Relaxed point defects in NiCa2La2O7 (C2)

Each is one defect in a periodic cell, named by the atoms that it adds and removes. Nearby atoms may have rearranged, and its site needn't be the most stable one. Unless it was free, the lattice is the bulk crystal's, which may come from another functional.

One interstitial Ni atom (Ca12La12Ni7O42, charge +4), loosely relaxed in r2SCAN:
73
Lattice="9.6783 0 -0.0147 -1.6029 8.3418 -5.7502 1.6029 8.3418 5.7502" pbc="T T T"
Ni 7.997 8.319 -5.741
La 1.631 8.396 -4.946
O 3.885 6.949 -4.666
O 6.428 8.394 -4.718
O 3.942 9.807 -4.622
O -0.925 9.54 -4.508
O -0.953 6.678 -4.449
O 6.57 5.988 -3.039
Ca 4.841 8.281 -2.98
Ca 0.007 10.921 -2.908
Ca 0.42 5.372 -2.792
Ca 3.3 5.395 -2.838
Ca 8.017 8.073 -2.787
O 1.545 9.007 -2.827
Ca 3.133 10.987 -2.784
O 6.391 11.775 -2.825
O 6.172 14.269 -1.367
O 4.263 4.167 -1.179
O 9.058 6.868 -1.173
O 6.424 8.38 -1.151
O 4.237 9.74 -1.19
O 3.817 12.719 -1.17
O 9.003 4.186 -1.138
O 4.076 7.042 -1.149
O 1.495 11.123 -1.07
O 8.983 12.524 -1.09
O 6.434 2.848 -1.009
O 1.659 5.681 -0.962
O 8.774 9.894 -0.888
La 1.61 2.73 -0.75
La 6.445 5.481 -0.792
La 6.54 10.997 -0.781
La 1.59 13.967 -0.806
La 1.608 8.32 -0.689
Ni 4.881 8.379 -0.051
Ni 4.697 14.015 -0.101
Ni 4.834 2.825 0.003
Ni 0.03 5.55 0.018
Ni 0.059 11.207 0.076
La 7.549 14.152 0.403
La 3.331 11.131 0.744
La 8.128 2.783 0.806
La 3.282 5.516 0.758
La 8.033 8.144 0.776
O 5.581 12.62 0.887
O 8.104 5.56 0.996
O 3.332 8.52 1.029
O 3.254 2.911 1.053
O 5.515 4.11 1.133
O 0.778 4.182 1.129
O 5.655 7.016 1.051
O 5.637 9.675 1.113
O 1.059 12.399 1.134
O 3.284 14.091 1.077
O 0.624 6.891 1.2
O 0.852 9.841 1.158
O 8.391 11.849 1.434
Ni 9.457 13.418 1.801
Ca 6.395 5.384 2.721
O 3.247 6.317 2.836
Ca 1.682 8.146 2.782
O 8.074 9.18 2.765
Ca 6.535 11.009 2.785
Ca 9.579 5.369 2.895
Ca 4.757 8.228 2.886
O 3.471 11.776 2.896
Ca 9.705 10.87 3.05
O 5.573 7.005 4.624
O 10.429 7.066 4.567
O 5.657 9.823 4.634
O 10.669 9.662 4.662
O 3.12 8.316 4.814
La 7.912 8.536 4.881

One interstitial Ni atom (Ca12La12Ni7O42, charge +2), loosely relaxed in r2SCAN:
73
Lattice="9.6783 0 -0.0147 -1.6029 8.3418 -5.7502 1.6029 8.3418 5.7502" pbc="T T T"
La 1.543 8.366 -4.964
O -0.74 7.105 -4.715
O 6.549 8.493 -4.711
O -0.888 9.714 -4.614
O 3.932 9.677 -4.633
O 4.142 6.537 -4.37
O 6.42 6.026 -3.034
Ca 4.937 8.139 -2.953
Ca 0.043 10.979 -2.981
Ca 0.02 5.389 -2.938
Ca 8.083 8.259 -2.819
O 1.44 9.003 -2.838
Ca 3.186 10.884 -2.829
O 6.455 11.78 -2.849
Ca 2.948 5.352 -2.662
O 9.133 12.515 -1.27
O 8.979 6.946 -1.194
O 4.222 9.719 -1.183
O 4.155 4.122 -1.121
O 8.75 4.315 -1.116
O 3.948 7.05 -1.126
O 6.402 8.328 -1.139
O 1.585 11.176 -1.089
O 3.968 12.653 -1.117
O 6.355 2.786 -1.018
O 1.488 5.667 -1.034
O 8.753 9.933 -1.033
O 6.446 13.918 -1.003
La 1.588 2.779 -0.766
La 6.403 5.483 -0.799
La 1.6 8.276 -0.764
La 1.882 13.851 -0.85
La 6.491 11.154 -0.735
Ni 0.01 0.145 -0.068
Ni 0.082 11.204 -0.07
Ni 4.805 2.783 0.041
Ni 9.625 5.617 -0.012
Ni 4.85 8.363 -0.042
Ni 4.839 13.911 0.027
La 8.655 14.104 0.477
La 8.06 2.776 0.771
La 3.234 5.536 0.785
La 8.004 8.239 0.757
La 3.231 11.034 0.796
O 0.864 12.478 1.038
O 3.263 2.963 1.13
O 0.721 4.245 1.085
O 8.079 5.727 1.064
O 5.588 6.968 1.051
O 3.306 8.541 1.06
O 5.649 9.616 1.108
O 0.711 9.854 1.074
O 5.35 12.445 1.1
O 3.29 14.164 1.099
O 5.588 4.059 1.177
O 0.688 6.911 1.16
O 7.872 11.821 1.449
Ni 6.753 13.335 1.809
Ca 1.672 8.263 2.741
Ca 6.552 5.344 2.797
Ca 9.608 5.418 2.889
O 3.278 6.294 2.868
Ca 4.789 8.132 2.917
O 8.039 9.026 2.86
Ca 6.443 10.804 2.915
Ca 9.535 11.008 2.938
O 3.111 11.807 2.871
O 10.393 7.24 4.47
O 3.159 8.544 4.619
O 10.63 9.825 4.573
O 5.865 6.964 4.652
O 5.526 9.817 4.716
La 8.042 8.307 4.965

One interstitial Ni atom (Ca12La12Ni7O42, charge +3, atomic moments summing to 0.9 μB), loosely relaxed in r2SCAN:
73
Lattice="9.6783 0 -0.0147 -1.6029 8.3418 -5.7502 1.6029 8.3418 5.7502" pbc="T T T"
La 1.539 8.38 -4.974
O -0.742 7.103 -4.702
O 6.559 8.474 -4.697
O -0.888 9.716 -4.62
O 3.94 9.691 -4.634
O 4.137 6.554 -4.372
O 6.311 5.971 -3.049
Ca 0.049 10.991 -2.992
Ca 0.02 5.379 -2.94
Ca 4.925 8.17 -2.949
Ca 8.109 8.29 -2.806
O 1.435 9.013 -2.844
Ca 3.177 10.889 -2.833
O 6.454 11.779 -2.849
Ca 2.928 5.377 -2.634
O 9.135 12.516 -1.272
O 8.952 6.931 -1.199
O 4.217 9.716 -1.184
O 4.164 4.126 -1.143
O 8.744 4.312 -1.119
O 3.953 7.047 -1.125
O 6.402 8.323 -1.149
O 1.59 11.194 -1.094
O 3.994 12.642 -1.087
O 6.362 2.789 -1.02
O 1.475 5.675 -1.028
O 8.761 9.938 -1.035
La 1.906 13.842 -0.852
O 6.462 13.872 -0.944
La 1.59 2.775 -0.767
La 6.408 5.477 -0.754
La 1.589 8.274 -0.765
La 6.488 11.141 -0.742
Ni 0.013 0.144 -0.065
Ni 0.096 11.203 -0.084
Ni 4.812 2.787 0.032
Ni 9.616 5.614 -0.014
Ni 4.851 8.36 -0.044
Ni 4.836 13.915 0.042
La 8.695 14.111 0.436
La 8.073 2.773 0.763
La 3.227 5.533 0.786
La 8.016 8.234 0.754
La 3.211 11.012 0.8
O 0.851 12.478 1.037
O 3.267 2.966 1.113
O 0.719 4.243 1.079
O 8.073 5.712 1.069
O 5.603 6.972 1.052
O 3.305 8.527 1.056
O 5.644 9.618 1.106
O 0.721 9.867 1.067
O 5.339 12.453 1.14
O 3.293 14.189 1.106
O 5.587 4.071 1.168
O 0.674 6.911 1.159
O 7.841 11.867 1.44
Ni 6.73 13.34 1.798
Ca 1.669 8.258 2.733
Ca 6.552 5.335 2.807
Ca 9.61 5.411 2.882
O 3.294 6.282 2.866
Ca 4.783 8.119 2.916
O 8.051 9.042 2.856
Ca 6.442 10.781 2.917
Ca 9.536 11.013 2.94
O 3.129 11.823 2.869
O 10.396 7.237 4.461
O 3.158 8.54 4.617
O 10.628 9.815 4.573
O 5.893 6.946 4.651
O 5.546 9.807 4.714
La 8.052 8.329 4.971

One interstitial Ni atom (Ca12La12Ni7O42, charge +1, atomic moments summing to 1 μB), loosely relaxed in r2SCAN:
73
Lattice="9.6783 0 -0.0147 -1.6029 8.3418 -5.7502 1.6029 8.3418 5.7502" pbc="T T T"
La 1.545 8.338 -4.979
O -0.742 7.103 -4.718
O 6.547 8.517 -4.713
O 3.942 9.679 -4.654
O -0.881 9.713 -4.605
O 4.079 6.615 -4.372
Ca 0.019 5.374 -2.952
O 6.394 6.132 -3.032
Ca 4.941 8.148 -2.943
Ca 0.098 10.951 -2.933
Ca 8.068 8.247 -2.814
O 1.451 8.943 -2.848
Ca 3.245 10.89 -2.824
O 6.401 11.77 -2.849
Ca 2.927 5.353 -2.665
O 9.044 12.472 -1.26
O 8.987 6.931 -1.197
O 4.264 9.711 -1.175
O 1.712 11.267 -1.209
O 4.145 4.128 -1.119
O 8.745 4.31 -1.13
O 3.951 7.043 -1.112
O 6.404 8.282 -1.118
O 4.023 12.665 -1.118
O 6.353 2.796 -1.019
O 1.488 5.653 -1.03
O 8.743 9.871 -1.037
O 6.458 13.939 -0.991
La 1.87 13.748 -0.869
La 1.594 2.769 -0.763
La 6.401 5.49 -0.818
La 1.59 8.285 -0.752
La 6.535 11.195 -0.723
Ni 0.009 0.146 -0.063
Ni 0.087 11.155 -0.077
Ni 4.803 2.782 0.04
Ni 9.625 5.602 -0.015
Ni 4.863 8.356 -0.032
Ni 4.838 13.93 0.019
La 8.679 14.052 0.496
La 8.016 8.23 0.743
La 3.193 11.035 0.75
La 8.062 2.781 0.764
La 3.229 5.532 0.789
O 3.269 2.956 1.132
O 0.704 4.221 1.083
O 8.078 5.713 1.056
O 5.589 6.957 1.071
O 3.314 8.549 1.065
O 5.678 9.618 1.098
O 0.742 9.814 1.081
O 0.84 12.461 1.072
O 5.348 12.484 1.113
O 3.269 14.148 1.074
O 5.581 4.073 1.167
O 0.694 6.885 1.164
O 7.819 11.946 1.582
Ni 6.711 13.431 1.842
Ca 1.662 8.263 2.739
Ca 6.556 5.357 2.784
O 8.036 9.042 2.848
Ca 9.618 5.398 2.895
O 3.267 6.292 2.872
Ca 4.774 8.136 2.921
Ca 6.415 10.824 2.919
Ca 9.527 11.008 2.908
O 3.129 11.791 2.865
O 10.394 7.229 4.482
O 5.868 6.968 4.622
O 3.154 8.559 4.613
O 10.62 9.821 4.571
O 5.517 9.819 4.719
La 8.061 8.313 4.962

O in place of one Ca atom (Ca11La12Ni6O43, charge -2), loosely relaxed in r2SCAN:
72
Lattice="9.6783 0 -0.0147 -1.6029 8.3418 -5.7502 1.6029 8.3418 5.7502" pbc="T T T"
La 1.662 8.337 -4.965
O 3.897 9.763 -4.735
O 4.03 6.886 -4.577
O -0.802 7.076 -4.611
O 6.537 8.635 -4.64
O -0.825 9.758 -4.568
Ca 0.068 5.444 -2.956
O 6.462 6.335 -2.913
Ca 4.932 8.252 -2.937
O 1.648 9.051 -2.882
O 5.682 11.288 -2.864
Ca 3.159 5.413 -2.809
Ca 8.017 8.249 -2.818
Ca 0.146 11.041 -2.842
Ca 3.323 11.013 -2.822
O 9.019 7.007 -1.271
O 4.185 4.17 -1.219
O 8.768 4.341 -1.209
O 6.395 2.86 -1.069
O 1.568 5.711 -1.091
O 4.061 7.048 -1.11
O 6.397 8.532 -1.065
O 4.053 9.669 -1.091
O 8.873 9.86 -1.059
O 3.915 12.694 -1.057
O 1.585 11.245 -0.998
O 9.034 12.477 -1.02
O 6.382 13.819 -1.003
La 1.667 2.676 -0.817
La 6.435 5.537 -0.84
La 1.642 8.39 -0.753
La 6.496 11.142 -0.798
La 1.57 13.869 -0.747
Ni 9.629 5.694 -0.108
Ni 4.813 2.852 -0.035
Ni 4.838 8.39 0.017
Ni 4.839 13.946 0.02
Ni 0.017 0.094 0.052
Ni 0.027 11.175 0.09
La 8.071 13.882 0.744
La 8.145 2.835 0.799
La 3.283 5.593 0.76
La 8.094 8.289 0.761
La 3.254 11.094 0.801
O 0.719 4.317 0.921
O 8.057 5.771 0.894
O 0.661 6.997 1.01
O 3.257 3.03 1.054
O 5.518 4.187 1.094
O 5.652 7.032 1.086
O 3.297 8.417 1.119
O 5.541 12.536 1.123
O 3.274 14.169 1.101
O 5.527 9.714 1.151
O 0.849 9.786 1.181
O 8.145 11.288 1.154
O 0.746 12.468 1.224
O 9.744 4.079 2.182
Ca 6.787 5.332 2.803
Ca 1.553 7.959 2.833
Ca 6.528 10.926 2.793
O 3.231 6.206 2.89
O 8.057 8.981 2.876
O 3.2 11.835 2.893
Ca 4.779 8.104 2.953
Ca 9.667 10.951 2.969
O 5.898 6.968 4.585
O 10.637 9.733 4.606
O 5.535 9.872 4.606
O 3.16 8.432 4.685
O 10.438 7.113 4.792
La 8.107 8.312 4.978

O in place of one Ca atom (Ca11La12Ni6O43, charge -4), loosely relaxed in r2SCAN:
72
Lattice="9.6783 0 -0.0147 -1.6029 8.3418 -5.7502 1.6029 8.3418 5.7502" pbc="T T T"
Ni -1.558 8.382 -5.635
La 1.798 8.313 -5.003
O 4.049 6.831 -4.657
O 6.526 8.418 -4.645
O -0.603 7.211 -4.468
O -1.011 9.85 -4.537
Ca 0.054 5.422 -2.989
Ca 4.812 8.211 -2.969
Ca -0.055 11.297 -3.013
O 6.417 6.224 -2.895
O 2.404 8.588 -2.905
O 5.907 11.322 -2.899
Ca 3.146 5.463 -2.813
Ca 3.388 11.008 -2.836
Ca 7.944 8.231 -2.748
O 9.095 4.067 -1.257
O 1.556 5.861 -1.267
O 8.812 6.784 -1.23
O 8.964 9.809 -1.218
O 1.567 11.179 -1.174
O 9.014 12.48 -1.165
O 6.343 3.208 -1.109
O 3.919 4.109 -1.117
O 4.15 9.668 -1.056
O 4.193 6.981 -1.043
O 6.433 8.494 -0.974
O 3.949 12.561 -1.021
O 6.373 13.63 -0.913
La 1.641 2.688 -0.802
La 1.615 8.393 -0.836
O 9.124 15.233 -0.796
La 6.427 5.648 -0.743
La 6.407 11.054 -0.741
La 1.62 13.872 -0.725
Ni 0.049 5.528 -0.147
Ni 0.014 11.154 -0.058
Ni 4.805 2.866 -0.016
Ni 4.828 13.851 0.035
Ni 4.873 8.37 0.072
La 8.013 2.719 0.674
La 3.172 5.591 0.723
O 8.168 5.237 0.82
O 0.743 6.938 0.838
La 3.194 11.026 0.793
La 8.024 13.823 0.76
O 5.75 1.535 0.92
O 1.047 4.315 0.893
La 8.176 8.248 1.001
O 8.132 11.291 0.984
O 5.387 4.239 1.146
O 3.255 8.345 1.076
O 0.789 9.785 1.108
O 0.73 12.457 1.126
O 3.27 14.105 1.097
O 3.31 2.7 1.159
O 5.768 7.08 1.205
O 5.431 9.72 1.235
O 5.526 12.513 1.185
Ca 7.024 5.389 2.791
Ca 6.413 11.03 2.833
O 3.27 11.782 2.848
O 3.165 6.174 2.902
O 8.668 7.02 2.875
Ca 1.337 7.684 2.876
O 7.936 9.464 2.903
Ca 9.623 10.961 2.922
Ca 4.704 8.088 2.974
O 10.465 9.488 4.54
O 5.848 6.859 4.563
O 5.603 9.822 4.619
O 3.18 8.469 4.743
La 8.161 8.132 4.753

O in place of one Ca atom (Ca11La12Ni6O43, charge -1, atomic moments summing to 0.9 μB), loosely relaxed in r2SCAN:
72
Lattice="9.6783 0 -0.0147 -1.6029 8.3418 -5.7502 1.6029 8.3418 5.7502" pbc="T T T"
La 1.665 8.316 -4.983
O 3.949 9.783 -4.761
O 6.521 8.57 -4.662
O 4.009 6.88 -4.575
O -0.764 7.102 -4.613
O -0.903 9.819 -4.571
Ca 0.079 5.404 -2.933
O 6.492 6.315 -2.909
Ca 4.927 8.237 -2.949
O 1.655 9.063 -2.902
Ca 0.162 10.967 -2.856
O 5.764 11.304 -2.875
Ca 3.16 5.414 -2.806
Ca 8.022 8.234 -2.823
Ca 3.331 11.012 -2.825
O 9.024 6.954 -1.263
O 4.172 4.179 -1.216
O 6.373 2.895 -1.111
O 8.857 4.276 -1.102
O 4.049 7.064 -1.128
O 6.403 8.504 -1.074
O 4.087 9.686 -1.112
O 8.874 9.852 -1.085
O 9.041 12.487 -1.057
O 3.936 12.68 -1.075
O 1.577 5.659 -1.006
O 1.59 11.238 -1.021
O 6.385 13.838 -1.001
La 1.634 2.705 -0.803
La 6.455 5.559 -0.828
La 1.66 8.377 -0.771
La 6.496 11.136 -0.783
La 1.574 13.866 -0.752
Ni 9.625 5.712 -0.053
Ni 0.012 0.096 0.043
Ni 4.804 2.859 -0.049
Ni 4.845 8.401 0.003
Ni 4.831 13.937 0.02
Ni 0.026 11.171 0.063
La 7.971 2.715 0.737
La 8.083 13.872 0.75
La 3.374 5.614 0.759
La 8.097 8.325 0.761
La 3.267 11.101 0.786
O 8.054 5.807 0.92
O 0.642 7.043 1.017
O 3.255 3.045 1.065
O 5.545 4.173 1.087
O 0.674 4.406 1.126
O 5.624 7.025 1.08
O 3.297 8.448 1.105
O 5.545 9.703 1.144
O 0.83 9.787 1.148
O 8.143 11.28 1.124
O 5.54 12.537 1.121
O 3.264 14.147 1.101
O 0.736 12.466 1.214
O 9.75 4.221 2.298
Ca 6.761 5.334 2.801
Ca 1.584 7.979 2.833
Ca 6.509 10.936 2.786
O 3.236 6.232 2.89
Ca 4.786 8.133 2.948
O 8.013 9.001 2.883
Ca 9.651 10.923 2.945
O 3.186 11.836 2.894
O 5.884 6.955 4.574
O 10.59 9.691 4.576
O 5.515 9.887 4.612
O 3.161 8.471 4.688
O 10.486 7.08 4.786
La 8.103 8.219 4.947

O in place of one Ca atom (Ca11La12Ni6O43, charge -3, atomic moments summing to 0.9 μB), relaxed in r2SCAN:
72
Lattice="9.6783 0 -0.0147 -1.6029 8.3418 -5.7502 1.6029 8.3418 5.7502" pbc="T T T"
Ni -1.569 8.377 -5.637
La 1.734 8.311 -4.994
O 4.041 6.831 -4.622
O 6.526 8.454 -4.617
O -0.623 7.176 -4.492
O -0.968 9.82 -4.534
Ca 0.048 5.407 -2.981
Ca -0.042 11.281 -3.003
O 6.434 6.213 -2.898
Ca 4.817 8.207 -2.935
O 2.39 8.626 -2.916
O 5.881 11.363 -2.902
Ca 3.149 5.438 -2.814
Ca 7.954 8.22 -2.774
Ca 3.384 11.002 -2.847
O 1.557 5.842 -1.251
O 9.043 4.096 -1.236
O 8.82 6.803 -1.219
O 8.974 9.787 -1.219
O 1.563 11.198 -1.162
O 6.355 3.133 -1.144
O 3.948 4.091 -1.144
O 4.145 9.675 -1.053
O 8.976 12.446 -1.148
O 4.176 6.979 -1.037
O 6.426 8.504 -1.009
O 3.966 12.592 -1.046
O 6.388 13.715 -0.941
La 1.637 2.685 -0.802
La 6.429 5.611 -0.76
La 1.68 8.375 -0.825
La 6.394 11.09 -0.765
O 9.054 15.249 -0.805
La 1.593 13.875 -0.729
Ni 0.045 5.541 -0.127
Ni 0.015 11.129 -0.051
Ni 4.814 2.848 -0.035
Ni 4.834 13.872 0.031
Ni 4.878 8.371 0.068
La 8.043 2.762 0.696
La 3.178 5.563 0.732
La 8.18 8.294 0.817
La 3.204 11.051 0.784
La 8.035 13.769 0.776
O 5.754 1.522 0.919
O 1.016 4.301 0.905
O 8.178 5.32 0.877
O 0.743 6.935 0.863
O 8.13 11.195 1.012
O 3.318 2.729 1.142
O 5.422 4.222 1.115
O 3.276 8.357 1.092
O 0.806 9.767 1.095
O 0.703 12.441 1.136
O 3.27 14.084 1.086
O 5.772 7.073 1.177
O 5.459 9.716 1.216
O 5.55 12.511 1.166
Ca 6.924 5.429 2.79
O 8.636 7.206 2.844
Ca 6.447 10.974 2.817
O 3.173 6.172 2.9
Ca 1.377 7.765 2.875
O 7.981 9.285 2.913
Ca 9.648 10.92 2.931
O 3.229 11.781 2.852
Ca 4.729 8.092 2.971
O 5.85 6.887 4.593
O 10.471 9.516 4.578
O 5.601 9.809 4.618
O 3.151 8.452 4.72
La 8.155 8.157 4.931

O in place of one Ca atom (Ca11La12Ni6O43, charge +1, atomic moments summing to 0.9 μB), loosely relaxed in r2SCAN:
72
Lattice="9.6783 0 -0.0147 -1.6029 8.3418 -5.7502 1.6029 8.3418 5.7502" pbc="T T T"
La 1.687 8.314 -4.996
O 3.965 9.771 -4.763
O 6.534 8.532 -4.664
O 4.025 6.87 -4.579
O -0.724 7.121 -4.598
O -0.915 9.829 -4.574
Ca 4.903 8.25 -2.968
Ca 0.072 5.405 -2.942
O 6.495 6.268 -2.917
O 1.685 9.079 -2.876
Ca 0.151 10.99 -2.886
O 5.745 11.293 -2.88
Ca 3.168 5.415 -2.798
Ca 8.026 8.248 -2.83
Ca 3.333 11.038 -2.828
O 9.057 6.974 -1.277
O 4.181 4.175 -1.198
O 4.027 7.06 -1.15
O 6.379 2.897 -1.116
O 8.83 4.31 -1.065
O 6.371 8.462 -1.101
O 4.064 9.684 -1.107
O 8.833 9.893 -1.112
O 3.958 12.667 -1.069
O 1.566 5.605 -0.995
O 1.559 11.278 -1.029
O 9.034 12.516 -1.017
O 6.403 13.82 -0.98
La 1.652 2.704 -0.801
La 6.455 5.551 -0.8
La 1.652 8.39 -0.779
La 6.45 11.126 -0.784
La 1.602 13.899 -0.736
Ni 9.63 5.72 -0.066
Ni 0.032 0.084 0.048
Ni 4.823 2.849 -0.048
Ni 4.822 8.38 -0.015
Ni 9.674 11.188 0.049
Ni 4.841 13.929 0.029
La 7.972 2.673 0.741
La 8.064 8.367 0.738
La 3.371 5.621 0.757
La 3.25 11.12 0.798
La 8.081 13.874 0.761
O 8.076 5.883 0.93
O 0.666 7.027 1.007
O 3.28 3.029 1.076
O 5.577 4.176 1.074
O 5.592 7.002 1.058
O 3.276 8.438 1.086
O 5.56 9.671 1.128
O 0.78 9.789 1.092
O 8.132 11.28 1.122
O 5.533 12.525 1.127
O 3.282 14.141 1.098
O 0.667 4.424 1.155
O 0.724 12.455 1.224
O 9.69 4.238 2.297
Ca 6.793 5.336 2.81
Ca 6.503 10.94 2.786
O 3.229 6.249 2.897
Ca 1.601 7.994 2.869
Ca 4.798 8.137 2.941
O 8.035 8.998 2.873
O 3.172 11.829 2.898
Ca 9.644 10.922 2.954
O 5.89 6.946 4.581
O 10.58 9.664 4.572
O 5.529 9.887 4.622
O 3.181 8.476 4.698
O 10.534 7.046 4.801
La 8.126 8.202 4.938

O in place of one La atom (Ca12La11Ni6O43, charge +1, atomic moments summing to 1.7 μB), loosely relaxed in r2SCAN:
72
Lattice="9.6783 0 -0.0147 -1.6029 8.3418 -5.7502 1.6029 8.3418 5.7502" pbc="T T T"
Ni 8.051 8.314 -5.721
O 6.435 8.456 -4.851
O -1.093 6.873 -4.617
O 4.183 9.964 -4.563
O 3.982 6.761 -4.508
O -1.069 9.673 -4.511
Ca -0.044 5.501 -2.99
Ca 4.793 8.198 -2.981
Ca 0.05 10.936 -2.975
O 6.38 6.209 -2.908
O 1.646 9.194 -2.917
O 6.454 11.908 -2.889
Ca 3.229 5.384 -2.766
Ca 7.941 8.15 -2.83
Ca 3.199 11.039 -2.808
O 8.807 4.281 -1.165
O 1.55 5.418 -1.166
O 9.094 6.953 -1.209
O 3.877 7.128 -1.158
O 6.371 8.397 -1.164
O 4.223 9.791 -1.188
O 3.893 12.727 -1.152
O 6.427 2.861 -1.08
O 4.291 4.246 -1.123
O 8.746 9.861 -1.13
O 1.532 10.95 -1.066
O 9.102 12.506 -1.142
O 6.184 14.279 -1.15
O 4.065 1.616 -0.949
La 6.498 5.533 -0.812
La 1.584 8.299 -0.775
La 6.511 11.032 -0.84
La 1.556 13.895 -0.709
La 1.735 2.676 -0.633
Ni 4.837 8.405 -0.088
Ni 4.904 2.921 0.046
Ni 0.032 5.559 -0.046
Ni 9.677 11.095 0.009
O 2.909 16.221 -0.007
Ni 4.744 13.923 0.084
La 7.943 13.957 0.701
La 8.126 2.759 0.757
La 3.278 5.628 0.788
La 8.023 8.317 0.761
La 3.3 11.13 0.772
O 5.647 12.56 0.935
O 8.171 5.804 1.044
O 5.576 7.023 1.021
O 3.284 8.55 1.012
O 5.691 9.632 1.018
O 3.336 3.169 1.14
O 0.712 4.192 1.09
O 5.647 4.189 1.136
O 0.872 6.797 1.097
O 0.587 9.63 1.109
O 8.136 11.351 1.094
O 0.926 12.242 1.208
O 3.302 13.628 1.238
Ca 6.512 5.411 2.741
Ca 1.691 8.133 2.737
Ca 4.782 8.36 2.79
Ca 6.47 10.99 2.76
Ca 9.6 5.4 2.933
O 3.349 6.364 2.921
O 7.773 8.944 2.913
O 4.053 10.901 2.938
Ca 9.589 10.886 2.957
O 10.896 9.669 4.49
O 10.581 6.998 4.573
O 5.411 7.104 4.884
O 3.418 8.346 4.929
La 7.711 8.42 5.103

O in place of one La atom (Ca12La11Ni6O43, charge +3), loosely relaxed in r2SCAN:
72
Lattice="9.6783 0 -0.0147 -1.6029 8.3418 -5.7502 1.6029 8.3418 5.7502" pbc="T T T"
Ni 8.068 8.307 -5.723
O 6.448 8.444 -4.879
O -1.077 6.868 -4.61
O 4.196 9.96 -4.554
O 3.959 6.761 -4.507
O -1.044 9.645 -4.513
Ca -0.049 5.432 -2.999
Ca 4.842 8.172 -2.982
Ca -0.202 11.098 -3.021
O 6.406 6.22 -2.934
O 6.556 11.907 -2.904
Ca 3.211 5.315 -2.778
Ca 7.961 8.149 -2.82
Ca 3.289 11.117 -2.836
O 1.479 9.863 -2.323
O 8.784 4.29 -1.177
O 1.545 5.478 -1.164
O 9.1 6.96 -1.207
O 3.879 7.107 -1.156
O 4.234 9.766 -1.207
O 1.52 10.793 -1.163
O 3.904 12.719 -1.165
O 6.443 2.865 -1.088
O 4.3 4.223 -1.126
O 6.356 8.339 -1.147
O 8.627 9.894 -1.133
O 9.122 12.522 -1.136
O 6.184 14.276 -1.142
O 4.108 1.577 -0.974
O 3.811 15.434 -0.854
La 6.494 5.526 -0.831
La 6.463 11.04 -0.843
La 1.827 2.623 -0.652
La 1.633 8.142 -0.736
La 1.55 13.935 -0.7
Ni 0.02 5.554 -0.051
Ni 4.832 8.383 -0.08
Ni 4.926 2.907 0.022
Ni 9.619 11.047 -0.016
O 2.883 16.166 0.024
Ni 4.738 13.923 0.077
La 8.142 2.746 0.717
La 8.019 8.309 0.747
La 7.933 13.971 0.682
La 3.292 5.56 0.801
La 3.339 11.099 0.773
O 5.642 12.562 0.918
O 0.712 4.199 1.034
O 8.162 5.799 1.033
O 5.569 7.004 1.027
O 3.281 8.552 1.026
O 5.691 9.615 1.026
O 3.361 3.142 1.136
O 5.657 4.19 1.122
O 0.872 6.769 1.124
O 0.532 9.572 1.058
O 8.152 11.376 1.079
O 1.005 12.146 1.101
O 3.289 13.647 1.212
Ca 6.54 5.434 2.724
Ca 1.7 8.13 2.742
Ca 4.798 8.314 2.81
Ca 6.441 10.972 2.79
Ca 9.594 5.47 2.933
O 3.375 6.36 2.918
O 7.826 8.942 2.913
Ca 9.593 10.839 2.935
O 3.991 11.072 2.91
O 10.925 9.668 4.497
O 10.612 6.992 4.575
O 3.415 8.332 4.929
La 7.674 8.426 5.11

O in place of one La atom (Ca12La11Ni6O43, charge -1), loosely relaxed in r2SCAN:
72
Lattice="9.6783 0 -0.0147 -1.6029 8.3418 -5.7502 1.6029 8.3418 5.7502" pbc="T T T"
O 6.371 8.423 -4.762
O -1.044 6.956 -4.586
O 3.609 6.937 -4.526
O 2.41 7.889 -4.483
O -1.086 9.712 -4.518
O 2.359 8.371 -3.156
Ca 0.049 5.397 -2.967
Ca -0.057 11.075 -3.001
O 6.215 6.252 -2.912
Ca 4.811 8.198 -2.895
O 6.575 11.862 -2.9
Ca 3.089 5.301 -2.768
Ca 7.895 8.189 -2.845
Ca 3.222 11.022 -2.835
O 8.742 4.373 -1.161
O 1.511 5.82 -1.166
O 8.936 6.975 -1.217
O 8.925 9.768 -1.189
O 1.542 11.04 -1.208
O 8.968 12.449 -1.213
O 6.378 3.035 -1.115
O 4.079 4.134 -1.14
O 6.365 8.561 -1.079
O 4.049 9.671 -1.149
O 4.256 12.472 -1.126
O 4.07 7.022 -1.009
O 6.392 14.172 -1.03
La 6.396 5.6 -0.772
La 1.634 8.336 -0.801
La 6.443 11.137 -0.783
La 1.824 2.411 -0.671
La 1.71 14.24 -0.669
Ni 9.654 5.665 -0.077
Ni 0.016 11.133 -0.069
Ni 9.582 0.028 -0.003
Ni 4.868 2.897 0.019
Ni 4.824 8.424 0.032
Ni 4.802 13.869 -0.035
La 8.115 2.796 0.701
La 8.146 13.889 0.714
La 3.137 5.522 0.759
La 8.075 8.36 0.764
La 3.155 11.124 0.782
O 0.818 4.305 1.015
O 8.155 11.216 1.023
O 3.287 13.611 1.034
O 5.869 1.699 1.12
O 5.497 4.263 1.142
O 8.142 5.78 1.058
O 0.721 6.973 1.076
O 5.728 7.15 1.143
O 3.255 8.462 1.081
O 0.799 9.797 1.06
O 0.736 12.446 1.08
O 5.766 12.688 1.118
O 3.317 2.962 1.189
O 5.469 9.781 1.166
Ca 6.562 5.425 2.77
Ca 1.64 8.193 2.803
Ca 6.52 11.002 2.773
Ca 9.638 5.458 2.928
O 3.156 6.226 2.859
O 8.081 9.022 2.899
Ca 9.643 10.94 2.934
Ca 4.757 8.187 2.974
O 3.184 11.615 2.98
O 5.639 6.757 4.514
O 10.484 7.03 4.603
O 10.609 9.716 4.577
O 5.719 9.858 4.615
O 3.102 8.39 4.698
La 7.713 8.421 5.04
